Relaxed point defects in ZnH2C4O4 (C2/c)

Each is one defect in a periodic cell, named by the atoms that it adds and removes. Nearby atoms may have rearranged, and its site needn't be the most stable one. Unless it was free, the lattice is the bulk crystal's, which may come from another functional.

Ga in place of one Zn atom (C32GaH16O32Zn7, charge +1), loosely relaxed in HSE06:
88
Lattice="8.2414 -5.2958 -0.0401 8.2414 5.2958 -0.0401 -2.8073 0 10.9984" pbc="T T T"
H 8.802 -3.665 0.238
C 9.758 -4.163 0.324
C 13.928 -1.543 0.298
H 4.712 -1.065 0.333
H 12.962 -1.055 0.254
C 9.795 1.116 0.327
H 8.831 1.607 0.286
C 5.681 -1.549 0.375
C 5.828 -2.638 1.349
O 11.051 -0.63 1.268
C 1.643 0.042 1.341
C 9.951 -0.007 1.277
O 6.942 1.999 1.279
C 5.852 2.628 1.286
O 6.952 -3.273 1.355
O 2.678 -0.646 1.379
O 4.907 -2.938 2.138
O 9.002 -0.318 2.051
O 0.654 -0.193 2.148
O 4.905 2.33 2.074
Zn 11.686 -1.85 2.63
Ga 7.54 -4.394 2.709
Zn 7.54 0.799 2.708
Zn 3.391 -1.848 2.785
O 10.172 -2.94 3.276
O 14.421 -0.193 3.268
O 10.174 2.331 3.341
O 6.078 -0.319 3.366
O 12.398 -0.649 4.038
O 8.128 -3.276 4.063
C 9.252 -2.642 4.067
O 4.028 -0.629 4.147
C 5.128 -0.007 4.14
C 13.432 0.042 4.075
O 8.137 2 4.136
C 9.227 2.63 4.129
C 9.399 -1.554 5.042
C 5.317 -4.161 5.09
C 1.151 -1.542 5.118
H 10.368 -1.071 5.084
C 5.285 1.117 5.089
H 6.247 1.609 5.13
H 6.27 -3.658 5.171
H 2.116 -1.054 5.161
H 11.565 1.028 5.741
H 7.429 -1.621 5.778
C 8.399 -1.142 5.816
H 3.316 1.028 5.82
C 12.528 1.521 5.798
H 7.424 3.678 5.809
C 8.387 4.173 5.841
C 4.277 1.526 5.855
C 4.434 -2.652 6.802
O 5.522 -2.017 6.788
C 0.307 0.008 6.827
C 8.566 -0.02 6.777
O 9.663 0.6 6.76
O 1.392 0.651 6.792
C 4.433 2.652 6.806
O 5.516 3.297 6.778
O 3.48 -2.367 7.576
O -0.636 0.302 7.613
O 7.617 0.276 7.553
O 3.488 2.939 7.594
Zn 6.134 -0.808 8.206
Zn 2.025 1.824 8.231
Zn 10.245 1.822 8.183
Zn 6.136 4.482 8.207
O 8.79 -2.366 8.839
O 12.907 0.302 8.801
O 8.781 2.937 8.818
O 4.651 0.276 8.858
C 7.836 -2.649 9.612
O 6.747 -2.015 9.626
C 3.704 -0.017 9.638
C 11.964 0.008 9.588
O 10.879 0.652 9.625
C 7.838 2.652 9.609
O 6.755 3.298 9.638
O 2.608 0.605 9.657
H 4.844 -1.618 10.635
C 3.874 -1.138 10.599
H 8.956 1.03 10.595
C -0.26 1.525 10.619
C 7.994 1.526 10.56
H 4.848 3.679 10.606
C 3.885 4.173 10.573
H 0.705 1.036 10.681

N in place of one O atom (C32H16NO31Zn8, charge -1), loosely relaxed in r2SCAN:
88
Lattice="8.2414 -5.2958 -0.0401 8.2414 5.2958 -0.0401 -2.8073 0 10.9984" pbc="T T T"
C 9.779 -4.225 0.246
H 8.835 -3.695 0.241
C 13.927 -1.573 0.328
C 5.664 -1.498 0.349
H 12.966 -1.074 0.296
H 4.704 -0.997 0.321
H 8.814 1.566 0.335
C 9.774 1.065 0.361
C 1.681 -0.034 1.247
O 6.899 -3.292 1.279
C 5.813 -2.634 1.291
O 2.779 -0.679 1.265
O 11.027 -0.703 1.297
C 9.936 -0.053 1.316
O 6.931 1.961 1.323
C 5.834 2.601 1.32
O 0.724 -0.317 2.043
O 4.856 -2.922 2.08
O 8.992 -0.338 2.123
O 4.876 2.306 2.108
Zn 7.539 -4.498 2.688
Zn 11.662 -1.876 2.718
Zn 3.39 -1.805 2.735
Zn 7.578 0.827 2.779
O 14.318 -0.307 3.298
O 10.21 -2.998 3.356
O 6.112 -0.296 3.397
O 10.196 2.365 3.35
O 8.124 -3.272 4.079
C 9.243 -2.679 4.122
O 12.283 -0.671 4.12
O 4.037 -0.612 4.138
C 13.376 -0.023 4.105
C 9.249 2.693 4.148
C 5.141 0.015 4.164
O 8.158 2.032 4.178
C 5.289 -4.197 5.101
C 9.407 -1.563 5.082
C 1.158 -1.456 5.089
H 10.377 -1.083 5.128
H 2.122 -0.963 5.103
C 5.29 1.137 5.119
H 6.251 1.638 5.147
H 6.262 -3.726 5.159
H 7.429 -1.624 5.808
C 8.397 -1.137 5.844
H 11.54 1.053 5.756
C 12.509 1.535 5.804
H 7.433 3.821 5.8
C 0.16 -0.985 5.853
H 3.318 1.046 5.887
C 4.286 1.541 5.904
O 1.463 0.809 6.634
O 5.491 -1.955 6.748
C 4.418 -2.633 6.794
C 8.555 -0.004 6.784
C 0.323 0.142 6.809
O 9.655 0.628 6.779
C 4.436 2.685 6.849
O 5.529 3.322 6.831
O 3.483 -2.369 7.615
O 7.593 0.311 7.556
O 3.47 2.988 7.621
N -0.513 0.406 7.745
Zn 6.128 -0.796 8.195
Zn 1.944 1.847 8.155
Zn 10.262 1.803 8.214
Zn 6.279 4.58 8.184
O 4.691 0.326 8.846
O 12.919 0.265 8.817
O 8.857 -2.233 8.912
O 8.816 2.904 8.884
O 6.725 -2.052 9.548
C 7.844 -2.662 9.551
C 3.72 0.045 9.624
C 11.971 -0.036 9.597
O 10.868 0.605 9.624
O 2.64 0.703 9.633
C 7.826 2.6 9.627
O 6.727 3.225 9.606
H 0.67 0.922 10.459
C -0.278 1.443 10.464
H 4.822 -1.601 10.593
C 3.865 -1.093 10.569
H 8.931 0.964 10.603
C 7.97 1.464 10.574
H 4.84 3.624 10.592
C 3.88 4.126 10.581

N in place of one O atom (C32H16NO31Zn8, charge +1), loosely relaxed in r2SCAN:
88
Lattice="8.2414 -5.2958 -0.0401 8.2414 5.2958 -0.0401 -2.8073 0 10.9984" pbc="T T T"
H 8.809 -3.738 0.29
C 13.997 -1.474 0.267
H 13.094 -0.874 0.312
C 9.825 1.177 0.294
H 8.865 1.676 0.25
C 9.798 -4.171 0.388
C 5.662 -1.576 0.385
H 4.713 -1.055 0.374
O 11.072 -0.583 1.249
C 9.951 0.015 1.211
O 6.887 1.943 1.179
C 5.806 -2.712 1.332
O 2.79 -0.699 1.303
C 1.711 -0.034 1.345
C 5.85 2.669 1.253
O 6.926 -3.311 1.36
O 8.952 -0.349 1.908
O 4.828 -3.039 2.076
O 0.763 -0.325 2.141
O 4.907 2.447 2.072
Zn 7.418 0.668 2.568
Zn 3.332 -1.954 2.707
Zn 11.684 -1.735 2.688
Zn 7.585 -4.468 2.772
O 10.239 -2.878 3.333
O 5.903 -0.364 3.256
O 10.131 2.23 3.325
O 14.368 -0.283 3.37
O 8.071 1.766 4.029
C 9.298 -2.606 4.142
O 12.288 -0.56 4.119
C 4.987 -0.12 4.106
C 13.393 0.063 4.111
C 9.132 2.465 4.072
O 8.253 -3.333 4.228
O 3.91 -0.788 4.17
H 6.249 -3.55 5.049
C 9.422 -1.438 5.047
C 5.303 -4.079 5.071
H 10.369 -0.911 5.055
C 5.164 0.99 5.073
H 6.138 1.464 5.092
C 9.16 3.57 5.06
H 1.853 -1.205 5.277
H 7.106 3.287 5.439
C 7.999 3.845 5.658
H 7.461 -1.559 5.826
C 8.415 -1.045 5.834
C 4.324 -3.699 5.897
H 3.198 0.957 5.85
H 11.615 1.073 5.862
C 4.175 1.421 5.866
N -0.476 -0.456 6.689
C 4.479 -2.565 6.838
C 8.568 0.081 6.787
O 9.667 0.719 6.776
C 4.385 2.555 6.786
O 5.522 3.114 6.755
O 5.597 -1.963 6.871
C 0.291 0.467 6.924
O 0.946 1.389 7.204
O 3.5 -2.227 7.58
O 7.622 0.37 7.592
O 3.462 2.983 7.554
Zn 6.123 4.339 8.093
Zn 10.319 1.9 8.173
Zn 6.178 -0.737 8.277
O 13.05 0.288 8.713
Zn 2.322 2.3 8.878
O 8.911 3.038 8.856
O 4.718 0.364 8.985
O 8.928 -2.072 9.194
C 12.08 0.016 9.505
O 11.026 0.709 9.552
C 7.939 2.735 9.614
O 6.847 3.396 9.597
O 6.774 -1.938 9.711
C 3.747 -0.005 9.715
O 2.644 0.646 9.746
C 7.904 -2.487 9.845
H 4.852 3.547 10.43
C 3.938 4.133 10.453
H 4.814 -1.702 10.61
C 3.863 -1.183 10.597
H 9.006 1.089 10.599
C 8.05 1.597 10.551
C 8.044 -3.648 10.752
H 0.788 1.214 10.917

N in place of one O atom (C32H16NO31Zn8, atomic moments summing to 0.7 μB), loosely relaxed in r2SCAN:
88
Lattice="8.2414 -5.2958 -0.0401 8.2414 5.2958 -0.0401 -2.8073 0 10.9984" pbc="T T T"
C 9.794 -4.181 0.332
H 8.843 -3.66 0.33
C 13.902 -1.564 0.335
H 12.937 -1.07 0.307
C 9.791 1.092 0.343
H 8.832 1.597 0.332
C 5.695 -1.518 0.367
H 4.736 -1.012 0.352
O 11.037 -0.706 1.248
O 6.939 -3.31 1.279
C 5.852 -2.654 1.306
O 2.809 -0.648 1.308
C 1.708 -0.018 1.317
C 9.951 -0.049 1.275
O 6.913 1.958 1.295
C 5.817 2.599 1.316
O 4.904 -2.943 2.105
O 0.75 -0.325 2.097
O 9.005 -0.342 2.074
O 4.868 2.298 2.11
Zn 7.537 -4.506 2.706
Zn 11.659 -1.864 2.693
Zn 3.457 -1.817 2.731
Zn 7.56 0.791 2.715
O 10.199 -2.982 3.338
O 14.306 -0.313 3.296
O 10.26 2.322 3.304
O 6.111 -0.31 3.394
O 8.142 -3.31 4.125
C 9.243 -2.677 4.122
O 12.259 -0.659 4.102
O 4.033 -0.591 4.14
C 13.351 -0.01 4.082
O 8.205 1.997 4.104
C 9.301 2.64 4.08
C 5.145 0.021 4.154
C 1.202 -1.508 5.042
C 5.253 -4.168 5.06
H 6.217 -3.672 5.089
C 9.403 -1.55 5.071
H 10.371 -1.065 5.109
H 2.164 -1.013 5.09
C 5.315 1.153 5.098
H 6.284 1.639 5.124
H 7.448 3.729 5.684
C 8.413 4.221 5.732
H 7.422 -1.609 5.792
C 8.391 -1.125 5.833
H 11.527 1.041 5.772
C 12.489 1.54 5.797
H 3.35 1.083 5.854
C 4.318 1.573 5.883
C 0.326 0.061 6.709
C 4.408 -2.632 6.789
O 5.496 -1.977 6.758
C 8.545 0.003 6.782
O 9.643 0.641 6.778
O 1.448 0.687 6.788
C 4.468 2.695 6.842
O 5.565 3.332 6.848
N -0.733 0.326 7.41
O 3.47 -2.352 7.604
O 7.587 0.306 7.565
O 3.506 2.993 7.623
Zn 6.119 -0.807 8.191
Zn 10.25 1.832 8.2
Zn 2.059 1.85 8.223
Zn 6.158 4.535 8.283
O 8.768 -2.386 8.768
O 4.678 0.319 8.841
O 12.92 0.329 8.873
O 8.801 2.956 8.863
C 7.823 -2.666 9.576
O 6.736 -2.012 9.6
C 3.73 0.022 9.637
C 11.951 0.002 9.63
O 10.846 0.627 9.62
C 7.844 2.656 9.646
O 2.639 0.672 9.661
O 6.76 3.32 9.677
H 4.844 -1.622 10.588
C 3.887 -1.114 10.576
H 0.686 0.975 10.561
H 8.949 0.996 10.578
C -0.264 1.497 10.559
C 7.991 1.503 10.566
H 4.824 3.666 10.635
C 3.858 4.158 10.605

Ag in place of one Zn atom (AgC32H16O32Zn7, charge -1), loosely relaxed in r2SCAN:
88
Lattice="8.2414 -5.2958 -0.0401 8.2414 5.2958 -0.0401 -2.8073 0 10.9984" pbc="T T T"
H 8.848 -3.839 0.232
H 4.727 -0.983 0.242
C 5.688 -1.481 0.255
C 13.87 -1.521 0.334
H 12.915 -1.011 0.31
C 1.606 1.035 0.283
H 8.836 1.63 0.336
C 9.795 1.124 0.359
O 6.877 -3.358 0.978
C 5.837 -2.681 1.122
C 1.837 -0.159 1.141
O 3.039 -0.599 1.248
O 11.019 -0.681 1.281
C 9.938 -0.02 1.294
O 6.864 2.006 1.313
C 5.765 2.646 1.326
O 0.866 -0.7 1.715
O 4.903 -2.978 1.959
O 8.973 -0.309 2.072
O 4.802 2.343 2.097
Ag 7.541 -4.708 2.702
Zn 3.499 -1.847 2.657
Zn 7.54 0.84 2.708
Zn 11.581 -1.852 2.764
O 6.111 -0.31 3.347
O 10.276 2.348 3.321
O 10.167 -2.979 3.461
O 14.211 -0.698 3.675
O 4.064 -0.681 4.141
C 5.145 -0.02 4.125
O 8.214 2.009 4.103
C 9.312 2.65 4.092
O 12.043 -0.605 4.178
C 9.232 -2.685 4.297
C 13.247 -0.164 4.267
O 8.196 -3.369 4.437
C 1.21 -1.518 5.084
H 2.165 -1.008 5.109
C 13.469 1.029 5.128
C 5.285 1.123 5.06
H 6.244 1.629 5.084
H 6.226 -3.842 5.174
C 9.389 -1.483 5.16
H 10.35 -0.985 5.175
H 3.314 1.042 5.801
H 11.501 1.094 5.847
C 4.277 1.538 5.831
H 7.481 3.662 5.782
C 8.441 4.162 5.829
H 7.406 -1.548 5.867
C 8.362 -1.04 5.89
C 12.486 1.546 5.873
C 4.423 -2.607 6.827
O 5.521 -1.969 6.797
C 0.339 -0.014 6.826
C 8.51 0.114 6.794
O 9.588 0.785 6.762
C 4.422 2.674 6.771
O 5.532 3.288 6.8
O 1.445 0.608 6.863
O 3.443 3.008 7.515
O 3.484 -2.281 7.629
O -0.637 0.297 7.586
O 7.557 0.407 7.591
Zn 6.137 -0.77 8.209
Zn 1.996 1.905 8.204
Zn 10.27 1.894 8.208
Zn 6.135 4.505 8.208
O 8.782 -2.277 8.79
O 12.907 0.296 8.828
O 4.716 0.411 8.813
O 8.826 3.002 8.898
C 7.845 -2.601 9.595
O 6.747 -1.964 9.626
C 11.932 -0.016 9.588
C 3.764 0.123 9.614
O 10.825 0.604 9.551
O 2.685 0.792 9.649
C 7.849 2.672 9.644
O 6.74 3.289 9.617
H 4.857 -1.54 10.545
C 3.901 -1.03 10.52
C -0.21 1.549 10.546
H 8.959 1.04 10.615
H 0.777 1.104 10.573
C 7.996 1.536 10.585
H 4.79 3.661 10.632
C 3.83 4.16 10.586

Ag in place of one Zn atom (AgC32H16O32Zn7, charge +1), loosely relaxed in r2SCAN:
88
Lattice="8.2414 -5.2958 -0.0401 8.2414 5.2958 -0.0401 -2.8073 0 10.9984" pbc="T T T"
H 4.757 -1.221 0.234
C 9.965 -4.107 0.336
C 5.738 -1.686 0.292
C 13.875 -1.525 0.315
H 12.919 -1.014 0.291
H 8.804 1.637 0.327
H 8.991 -3.632 0.36
C 9.77 1.146 0.352
O 6.873 -3.583 1.1
C 5.849 -2.837 1.231
O 3.014 -0.638 1.234
O 11.042 -0.616 1.287
C 9.936 0.012 1.289
C 1.982 0.086 1.296
O 6.88 2.017 1.322
C 5.787 2.663 1.33
O 4.935 -3.028 2.088
O 8.983 -0.314 2.066
O 4.846 2.396 2.15
O 1.145 -0.194 2.229
Ag 7.555 -4.938 2.735
Zn 3.528 -1.862 2.74
Zn 11.569 -1.834 2.693
Zn 7.534 0.805 2.707
O 13.974 -0.207 3.237
O 10.238 2.383 3.287
O 10.156 -2.999 3.361
O 6.092 -0.318 3.356
C 5.145 -0.002 4.145
O 8.183 2.037 4.078
C 9.285 2.667 4.087
C 9.234 -2.797 4.207
O 4.043 -0.639 4.153
O 12.083 -0.617 4.203
C 13.125 0.093 4.152
O 8.211 -3.542 4.337
C 5.132 -4.095 5.109
H 6.108 -3.622 5.091
C 9.341 -1.633 5.13
C 1.193 -1.519 5.101
H 2.151 -1.013 5.133
C 5.314 1.131 5.082
H 6.277 1.628 5.101
H 10.314 -1.151 5.167
H 7.348 -1.628 5.842
H 7.47 3.667 5.831
C 8.326 -1.161 5.855
H 3.354 1.034 5.857
H 11.429 1.119 5.859
C 4.314 1.54 5.869
C 12.393 1.614 5.875
C 8.432 4.169 5.856
O 9.606 0.646 6.709
O 5.443 -1.938 6.828
C 8.509 0.01 6.753
C 4.475 2.673 6.811
O 5.545 3.355 6.759
C 4.34 -2.561 6.87
C 0.348 -0.004 6.858
O 1.465 0.597 6.874
O 7.57 0.338 7.544
O -0.621 0.321 7.617
O 3.545 2.937 7.638
O 3.402 -2.282 7.676
Zn 6.141 -0.776 8.22
Zn 10.183 1.827 8.177
Zn 6.135 4.52 8.214
Zn 2.107 1.798 8.266
O 8.883 -2.304 8.758
O 12.884 0.316 8.801
O 8.738 2.958 8.799
O 4.721 0.327 8.92
O 10.799 0.595 9.547
C 7.945 -2.579 9.566
O 6.843 -1.952 9.606
C 11.914 -0.011 9.558
C 7.806 2.691 9.624
C 3.769 -0.024 9.685
O 2.659 0.59 9.708
O 6.731 3.367 9.674
H 4.935 -1.648 10.615
C 3.95 -1.196 10.582
H 0.856 1.098 10.575
H 8.926 1.058 10.585
C -0.107 1.597 10.562
C 7.965 1.561 10.57
H 4.787 3.651 10.574
C 3.828 4.157 10.554

Ag in place of one Zn atom (AgC32H16O32Zn7, atomic moments summing to 0.9 μB), loosely relaxed in r2SCAN:
88
Lattice="8.2414 -5.2958 -0.0401 8.2414 5.2958 -0.0401 -2.8073 0 10.9984" pbc="T T T"
H 4.76 -1.156 0.212
C 5.73 -1.634 0.265
C 13.863 -1.521 0.323
H 12.911 -1.004 0.305
H 8.816 1.639 0.338
H 8.989 -3.698 0.376
C 1.73 1.139 0.378
C 9.779 1.142 0.36
O 6.885 -3.534 1.043
C 5.865 -2.803 1.173
O 3.08 -0.651 1.201
O 11.032 -0.638 1.294
C 1.999 0.009 1.285
C 9.936 0.003 1.295
O 6.867 2.023 1.326
C 5.767 2.661 1.332
O 4.946 -3.016 2.037
O 8.975 -0.308 2.069
O 4.818 2.38 2.132
O 1.148 -0.308 2.168
Ag 7.551 -4.879 2.728
Zn 3.536 -1.865 2.698
Zn 11.56 -1.837 2.748
Zn 7.537 0.826 2.708
O 13.967 -0.314 3.296
O 10.267 2.364 3.304
O 10.145 -2.993 3.408
O 6.104 -0.311 3.353
O 4.056 -0.655 4.146
C 5.148 -0.008 4.136
O 8.202 2.034 4.082
C 9.309 2.659 4.089
O 12.014 -0.626 4.237
C 13.105 0.02 4.161
C 9.221 -2.769 4.263
O 8.202 -3.503 4.395
H 6.107 -3.687 5.075
C 1.212 -1.523 5.098
H 2.166 -1.011 5.123
C 5.306 1.13 5.073
C 13.365 1.152 5.067
H 6.267 1.632 5.089
C 9.352 -1.591 5.159
H 10.315 -1.097 5.196
H 3.346 1.035 5.846
H 7.488 3.653 5.823
H 7.359 -1.602 5.855
C 8.33 -1.123 5.878
H 11.432 1.108 5.871
C 4.306 1.54 5.858
C 12.401 1.594 5.876
C 8.447 4.157 5.851
O 9.588 0.689 6.737
O 5.463 -1.959 6.824
C 0.352 -0.014 6.849
C 8.497 0.041 6.778
C 4.462 2.673 6.8
O 5.547 3.332 6.77
C 4.357 -2.579 6.857
O 1.466 0.592 6.876
O -0.624 0.308 7.601
O 7.553 0.367 7.568
O 3.516 2.959 7.601
O 3.419 -2.277 7.663
Zn 6.14 -0.783 8.219
Zn 2.07 1.832 8.245
Zn 10.203 1.85 8.186
Zn 6.134 4.516 8.212
O 8.858 -2.293 8.773
O 12.889 0.307 8.815
O 8.762 2.978 8.836
O 4.733 0.357 8.887
O 10.802 0.597 9.544
C 7.922 -2.594 9.581
O 6.818 -1.969 9.614
C 11.914 -0.014 9.568
C 7.817 2.691 9.637
C 3.777 0.016 9.657
O 2.676 0.647 9.68
O 6.73 3.348 9.663
H 4.925 -1.61 10.6
C 3.946 -1.147 10.56
H 0.85 1.089 10.561
H 8.935 1.057 10.595
C -0.118 1.577 10.56
C 7.974 1.558 10.579
H 4.773 3.642 10.583
C 3.817 4.153 10.561

Tl in place of one Zn atom (C32H16O32TlZn7, charge +1), loosely relaxed in r2SCAN:
88
Lattice="8.2414 -5.2958 -0.0401 8.2414 5.2958 -0.0401 -2.8073 0 10.9984" pbc="T T T"
H 8.884 -3.827 0.217
H 4.728 -1.027 0.226
C 5.706 -1.487 0.261
C 13.877 -1.523 0.34
H 12.919 -1.016 0.299
C 1.629 1.024 0.315
H 8.814 1.618 0.324
C 9.776 1.119 0.352
O 7.026 -3.223 1.098
C 5.9 -2.603 1.195
O 2.949 -0.714 1.249
C 1.849 -0.105 1.236
O 11.022 -0.664 1.275
C 9.924 -0.024 1.281
O 6.867 2 1.329
C 5.764 2.625 1.316
O 0.901 -0.487 2.035
O 8.962 -0.345 2.049
O 5.035 -2.946 2.052
O 4.784 2.299 2.065
Tl 7.545 -4.584 2.707
Zn 3.509 -1.893 2.743
Zn 11.568 -1.894 2.673
Zn 7.54 0.797 2.709
O 10.045 -2.947 3.363
O 14.174 -0.49 3.379
O 6.118 -0.346 3.368
O 10.295 2.299 3.352
O 4.057 -0.663 4.141
C 5.155 -0.024 4.136
O 8.212 2.002 4.087
C 9.314 2.626 4.1
C 9.179 -2.607 4.221
O 12.128 -0.717 4.167
C 13.227 -0.106 4.179
O 8.055 -3.228 4.319
C 1.201 -1.522 5.075
H 2.159 -1.015 5.117
C 13.447 1.025 5.097
C 5.303 1.119 5.065
H 6.265 1.618 5.092
H 6.19 -3.821 5.189
C 9.372 -1.49 5.155
H 10.35 -1.03 5.19
H 3.334 1.036 5.811
H 11.464 1.062 5.825
C 4.294 1.538 5.835
H 7.47 3.658 5.777
C 8.423 4.176 5.805
H 7.387 -1.514 5.852
C 8.36 -1.039 5.901
C 12.453 1.505 5.851
C 4.421 -2.654 6.83
O 5.534 -2.046 6.792
C 0.315 0.015 6.796
C 8.521 0.089 6.847
O 1.397 0.68 6.767
O 9.61 0.737 6.811
C 4.441 2.682 6.767
O 5.541 3.316 6.762
O 3.472 3.005 7.526
O 3.487 -2.322 7.624
O -0.64 0.296 7.586
O 7.575 0.362 7.649
Zn 6.135 -0.823 8.207
Zn 2.016 1.891 8.165
Zn 6.136 4.486 8.208
Zn 10.253 1.888 8.25
O 8.782 -2.319 8.789
O 12.909 0.294 8.828
O 4.694 0.362 8.762
O 8.798 3.004 8.887
C 7.849 -2.651 9.585
O 6.735 -2.044 9.623
C 11.955 0.014 9.62
C 3.749 0.091 9.566
O 2.66 0.74 9.604
O 10.874 0.68 9.649
C 7.831 2.683 9.649
O 6.731 3.318 9.656
C 3.911 -1.036 10.513
H 4.884 -1.51 10.562
H 8.938 1.037 10.605
H 0.809 1.072 10.597
C -0.182 1.51 10.565
C 7.977 1.539 10.581
H 4.801 3.658 10.637
C 3.848 4.175 10.61

Tl in place of one Zn atom (C32H16O32TlZn7, charge -1), loosely relaxed in r2SCAN:
88
Lattice="8.2414 -5.2958 -0.0401 8.2414 5.2958 -0.0401 -2.8073 0 10.9984" pbc="T T T"
C 1.791 0.977 0.123
C 5.708 -1.545 0.327
H 4.755 -1.032 0.335
C 9.736 1.018 0.309
H 8.805 1.572 0.329
C 13.889 -1.492 0.395
H 12.981 -0.903 0.45
C 2.092 -0.26 0.888
O 9.491 4.125 0.852
O 6.889 -3.449 1.076
C 5.859 -2.755 1.188
O 10.963 -0.778 1.239
C 9.898 -0.093 1.274
O 6.857 1.999 1.351
C 5.781 2.679 1.393
O 3.221 -0.304 1.505
O 4.893 -3.049 1.993
O 8.966 -0.34 2.108
O 4.842 2.424 2.207
Zn 3.529 -1.851 2.666
Zn 7.534 0.801 2.727
Zn 11.564 -1.818 2.816
Tl -0.342 0.166 2.777
O 10.226 2.421 3.283
O 6.094 -0.331 3.366
O 10.183 -2.948 3.566
O 14.142 -0.71 3.955
O 11.942 -0.331 4.022
O 8.215 1.972 4.141
C 9.291 2.651 4.109
O 4.098 -0.773 4.236
C 5.143 -0.061 4.168
C 9.208 -2.584 4.331
C 13.158 -0.027 4.3
O 8.15 -3.237 4.443
H 6.171 1.697 5.007
C 1.181 -1.53 5.123
H 2.097 -0.951 5.079
H 10.305 -0.822 5.122
C 5.256 1.119 5.058
C 5.139 -4.107 5.162
H 6.142 -3.692 5.16
C 9.365 -1.357 5.156
C 4.174 -3.61 5.936
H 7.426 -1.491 5.943
C 8.362 -0.945 5.931
H 3.342 0.917 5.922
H 11.431 1.235 5.889
C 4.265 1.481 5.877
H 7.525 3.517 5.965
C 8.452 4.077 5.951
O 5.453 3.345 6.701
O 5.498 -1.874 6.832
C 8.494 0.206 6.836
O 9.575 0.871 6.817
C 4.387 2.664 6.758
C 4.397 -2.503 6.878
C 0.321 -0.06 6.905
O 1.416 0.582 6.908
O 3.427 2.976 7.536
O -0.664 0.27 7.642
O 7.532 0.5 7.621
O 3.486 -2.204 7.724
Zn 6.135 -0.695 8.246
Zn 2.007 1.87 8.246
Zn 6.097 4.455 8.178
Zn 10.285 1.952 8.279
O 8.842 -2.195 8.749
O 12.906 0.268 8.835
O 4.685 0.41 8.893
O 8.807 2.995 8.979
O 6.609 2.989 9.347
C 7.763 2.514 9.536
C 7.932 -2.488 9.597
O 6.809 -1.901 9.621
C 11.924 -0.047 9.584
O 10.831 0.598 9.572
C 3.734 0.065 9.666
O 2.627 0.69 9.679
H 8.853 0.851 10.47
C 7.903 1.372 10.467
H 4.729 3.536 10.524
C 8.191 -3.565 10.565
H 4.865 -1.594 10.568
C 3.903 -1.093 10.569
C 3.805 4.101 10.554
H 0.983 1.465 10.789
H 6.18 -4.114 10.873

Tl in place of one Zn atom (C32H16O32TlZn7, atomic moments summing to 0.9 μB), loosely relaxed in r2SCAN:
88
Lattice="8.2414 -5.2958 -0.0401 8.2414 5.2958 -0.0401 -2.8073 0 10.9984" pbc="T T T"
H 8.899 -4.042 0.053
C 5.724 -1.505 0.249
H 4.754 -1.026 0.233
C 1.689 0.95 0.23
H 12.906 -0.958 0.349
C 13.843 -1.502 0.355
C 9.781 1.155 0.384
H 8.848 1.707 0.41
O 6.977 -3.355 0.964
C 5.921 -2.679 1.134
C 1.942 -0.204 1.125
O 10.981 -0.695 1.25
O 3.142 -0.594 1.302
C 9.912 -0.011 1.29
C 5.718 2.651 1.337
O 6.825 2.03 1.354
O 0.972 -0.792 1.693
O 5.052 -2.981 2.023
O 8.953 -0.3 2.075
O 4.733 2.323 2.072
Tl 7.565 -4.785 2.703
Zn 3.593 -1.886 2.725
Zn 11.493 -1.901 2.712
Zn 7.541 0.858 2.718
O 10.023 -2.979 3.422
O 6.144 -0.307 3.379
O 10.354 2.341 3.372
O 14.11 -0.746 3.656
O 11.952 -0.618 4.14
O 8.257 2.054 4.076
C 9.365 2.674 4.1
O 4.107 -0.681 4.184
C 5.181 -0.005 4.154
C 9.15 -2.664 4.304
C 13.145 -0.188 4.26
O 8.094 -3.34 4.474
H 6.246 1.707 5.036
C 1.238 -1.474 5.077
H 2.176 -0.932 5.084
C 13.39 0.979 5.141
C 5.31 1.159 5.061
H 6.159 -3.924 5.217
C 9.351 -1.478 5.171
H 10.312 -0.981 5.164
H 11.414 1.108 5.849
H 7.534 3.636 5.837
C 8.474 4.176 5.846
H 7.386 -1.548 5.913
C 8.342 -1.037 5.925
H 3.382 0.994 5.901
C 4.321 1.536 5.876
C 12.416 1.52 5.878
C 4.405 -2.637 6.84
O 5.526 -2.044 6.807
C 0.35 0.015 6.838
C 8.488 0.115 6.838
O 1.443 0.661 6.846
O 9.564 0.786 6.793
C 4.454 2.692 6.793
O 5.554 3.326 6.786
O 3.478 3.023 7.541
O 3.473 -2.293 7.638
O -0.626 0.312 7.599
O 7.545 0.396 7.646
Zn 6.131 -0.818 8.209
Zn 2.031 1.92 8.215
Zn 10.25 1.905 8.243
Zn 6.139 4.516 8.217
O 8.814 -2.266 8.805
O 12.903 0.299 8.848
O 4.715 0.389 8.78
O 8.801 3.016 8.897
C 7.884 -2.601 9.608
O 6.756 -2.021 9.622
C 11.923 -0.01 9.599
C 3.778 0.107 9.596
O 10.824 0.626 9.586
O 2.699 0.772 9.644
C 7.827 2.687 9.648
O 6.732 3.328 9.653
H 4.897 -1.53 10.546
C 3.93 -1.04 10.514
H 8.9 0.986 10.539
C 7.963 1.53 10.565
C -0.124 1.583 10.602
H 4.74 3.606 10.593
C 3.8 4.145 10.582
H 0.9 1.251 10.728
